Relaxed structures: monolayer α-In2Se3 (octahedral In down) on Ir(100)

The learned potential PET-MAD placed the sheet on the contact. DFT then relaxed the sheet and the contact's outer planes.

The sheet on a slab of the contact (In16Ir75Se24), relaxed in r2SCAN+rVV10:
115
Lattice="8.0557 0 0 0 13.9528 0 0 0 30.6734" pbc="T T F"
Ir 0 0 7.041
Ir 2.685 0 7.041
Ir 5.37 0 7.041
Ir 0 2.791 7.041
Ir 2.685 2.791 7.041
Ir 5.37 2.791 7.041
Ir 0 5.581 7.041
Ir 2.685 5.581 7.041
Ir 5.37 5.581 7.041
Ir 0 8.372 7.041
Ir 2.685 8.372 7.041
Ir 5.37 8.372 7.041
Ir 0 11.162 7.041
Ir 2.685 11.162 7.041
Ir 5.37 11.162 7.041
Ir 1.343 1.395 8.826
Ir 4.028 1.395 8.826
Ir 6.713 1.395 8.826
Ir 1.343 4.186 8.826
Ir 4.028 4.186 8.826
Ir 6.713 4.186 8.826
Ir 1.343 6.976 8.826
Ir 4.028 6.976 8.826
Ir 6.713 6.976 8.826
Ir 1.343 9.767 8.826
Ir 4.028 9.767 8.826
Ir 6.713 9.767 8.826
Ir 1.343 12.557 8.826
Ir 4.028 12.557 8.826
Ir 6.713 12.557 8.826
Ir 0 0 10.759
Ir 2.685 0 10.759
Ir 5.37 0 10.759
Ir 0 2.791 10.759
Ir 2.685 2.791 10.759
Ir 5.37 2.791 10.759
Ir 0 5.581 10.759
Ir 2.685 5.581 10.759
Ir 5.37 5.581 10.759
Ir 0 8.372 10.759
Ir 2.685 8.372 10.759
Ir 5.37 8.372 10.759
Ir 0 11.162 10.759
Ir 2.685 11.162 10.759
Ir 5.37 11.162 10.759
Ir 1.343 1.395 12.674
Ir 4.028 1.395 12.674
Ir 6.713 1.395 12.674
Ir 1.343 4.186 12.674
Ir 4.028 4.186 12.674
Ir 6.713 4.186 12.674
Ir 1.343 6.976 12.674
Ir 4.028 6.976 12.674
Ir 6.713 6.976 12.674
Ir 1.343 9.767 12.674
Ir 4.028 9.767 12.674
Ir 6.713 9.767 12.674
Ir 1.343 12.557 12.674
Ir 4.028 12.557 12.674
Ir 6.713 12.557 12.674
Ir 5.371 0.007 14.382
Ir 5.37 5.567 14.405
Ir 2.705 0.021 14.507
Ir 8.036 0.021 14.507
Ir 2.698 2.777 14.509
Ir 5.371 2.779 14.531
Ir 8.043 2.777 14.509
Ir 2.701 5.574 14.531
Ir 8.04 5.574 14.531
Ir 2.699 8.37 14.504
Ir 8.042 8.37 14.504
Ir 0.001 11.165 14.489
Ir 2.685 11.165 14.489
Ir 5.371 11.244 14.522
Ir 5.371 8.29 14.587
Se 1.344 9.011 16.544
Se 5.372 9.849 16.5
Se 2.962 12.608 16.61
Se 7.781 12.608 16.61
Se 1.343 2.312 16.673
In 5.371 6.861 16.85
Se 5.371 2.439 16.915
Se 3.093 5.588 16.917
Se 7.649 5.589 16.918
In 5.372 13.675 17.025
In 1.344 0.043 18.4
In 1.344 7.035 18.444
In 3.33 10.338 18.378
In 7.412 10.339 18.379
In 3.341 3.369 18.493
In 7.402 3.369 18.492
Se 5.371 11.738 19.644
Se 3.542 7.97 19.734
Se 7.203 7.971 19.735
Se 3.488 0.992 19.794
Se 7.256 0.992 19.794
Se 5.372 4.714 19.806
Se 1.344 11.571 19.902
Se 1.344 4.614 19.998
In 5.373 11.594 22.179
In 3.341 1.132 22.326
In 7.407 1.132 22.326
In 5.373 4.592 22.321
In 3.348 8.104 22.263
In 7.4 8.104 22.264
In 1.346 11.614 22.447
In 1.346 4.618 22.539
Se 1.346 9.228 23.546
Se 5.373 9.291 23.455
Se 1.346 2.239 23.639
Se 5.374 2.283 23.556
Se 3.41 5.814 23.6
Se 7.337 5.814 23.6
Se 3.425 12.753 23.553
Se 7.322 12.753 23.553

The sheet on a slab of the contact (In16Ir90Se24), relaxed in r2SCAN+rVV10:
130
Lattice="8.0557 0 0 0 13.9528 0 0 0 32.5948" pbc="T T F"
Ir 1.343 1.395 7.052
Ir 4.028 1.395 7.052
Ir 6.713 1.395 7.052
Ir 1.343 4.186 7.052
Ir 4.028 4.186 7.052
Ir 6.713 4.186 7.052
Ir 1.343 6.976 7.052
Ir 4.028 6.976 7.052
Ir 6.713 6.976 7.052
Ir 1.343 9.767 7.052
Ir 4.028 9.767 7.052
Ir 6.713 9.767 7.052
Ir 1.343 12.557 7.052
Ir 4.028 12.557 7.052
Ir 6.713 12.557 7.052
Ir 0 0 8.841
Ir 2.685 0 8.841
Ir 5.37 0 8.841
Ir 0 2.791 8.841
Ir 2.685 2.791 8.841
Ir 5.37 2.791 8.841
Ir 0 5.581 8.841
Ir 2.685 5.581 8.841
Ir 5.37 5.581 8.841
Ir 0 8.372 8.841
Ir 2.685 8.372 8.841
Ir 5.37 8.372 8.841
Ir 0 11.162 8.841
Ir 2.685 11.162 8.841
Ir 5.37 11.162 8.841
Ir 1.343 1.395 10.76
Ir 4.028 1.395 10.76
Ir 6.713 1.395 10.76
Ir 1.343 4.186 10.76
Ir 4.028 4.186 10.76
Ir 6.713 4.186 10.76
Ir 1.343 6.976 10.76
Ir 4.028 6.976 10.76
Ir 6.713 6.976 10.76
Ir 1.343 9.767 10.76
Ir 4.028 9.767 10.76
Ir 6.713 9.767 10.76
Ir 1.343 12.557 10.76
Ir 4.028 12.557 10.76
Ir 6.713 12.557 10.76
Ir 0 0 12.668
Ir 2.685 0 12.668
Ir 5.37 0 12.668
Ir 0 2.791 12.668
Ir 2.685 2.791 12.668
Ir 5.37 2.791 12.668
Ir 0 5.581 12.668
Ir 2.685 5.581 12.668
Ir 5.37 5.581 12.668
Ir 0 8.372 12.668
Ir 2.685 8.372 12.668
Ir 5.37 8.372 12.668
Ir 0 11.162 12.668
Ir 2.685 11.162 12.668
Ir 5.37 11.162 12.668
Ir 1.343 1.395 14.579
Ir 4.028 1.395 14.579
Ir 6.713 1.395 14.579
Ir 1.343 4.186 14.579
Ir 4.028 4.186 14.579
Ir 6.713 4.186 14.579
Ir 1.343 6.976 14.579
Ir 4.028 6.976 14.579
Ir 6.713 6.976 14.579
Ir 1.343 9.767 14.579
Ir 4.028 9.767 14.579
Ir 6.713 9.767 14.579
Ir 1.343 12.557 14.579
Ir 4.028 12.557 14.579
Ir 6.713 12.557 14.579
Ir 5.37 0.005 16.289
Ir 5.37 5.567 16.313
Ir 2.706 0.019 16.413
Ir 8.035 0.019 16.413
Ir 2.697 2.773 16.417
Ir 5.37 2.774 16.443
Ir 8.044 2.773 16.417
Ir 2.7 5.576 16.438
Ir 8.041 5.576 16.438
Ir 2.698 8.372 16.414
Ir 8.043 8.372 16.414
Ir 2.687 11.166 16.398
Ir 5.371 11.24 16.428
Ir 8.054 11.166 16.398
Ir 5.37 8.287 16.496
Se 1.343 8.999 18.439
Se 5.371 9.851 18.404
Se 2.962 12.608 18.511
Se 7.781 12.608 18.511
Se 1.343 2.317 18.573
Se 5.371 2.433 18.82
Se 3.092 5.587 18.823
Se 7.649 5.588 18.823
In 5.37 6.856 18.752
In 5.372 13.67 18.93
In 1.344 0.044 20.3
In 1.344 7.033 20.349
In 3.33 10.347 20.29
In 7.412 10.348 20.29
In 3.344 3.373 20.399
In 7.399 3.373 20.398
Se 3.54 7.974 21.636
Se 7.204 7.974 21.637
Se 5.371 11.743 21.558
Se 3.487 0.994 21.696
Se 7.257 0.994 21.696
Se 5.372 4.718 21.715
Se 1.344 11.578 21.816
Se 1.344 4.615 21.904
In 5.373 11.594 24.092
In 3.339 1.127 24.228
In 7.407 1.127 24.228
In 5.373 4.592 24.228
In 3.346 8.1 24.166
In 7.401 8.1 24.166
In 1.345 4.617 24.445
In 1.345 11.617 24.36
Se 5.373 9.285 25.358
Se 1.345 2.237 25.54
Se 5.373 2.279 25.456
Se 3.409 5.812 25.507
Se 7.337 5.812 25.507
Se 1.345 9.225 25.45
Se 3.425 12.754 25.468
Se 7.321 12.754 25.468
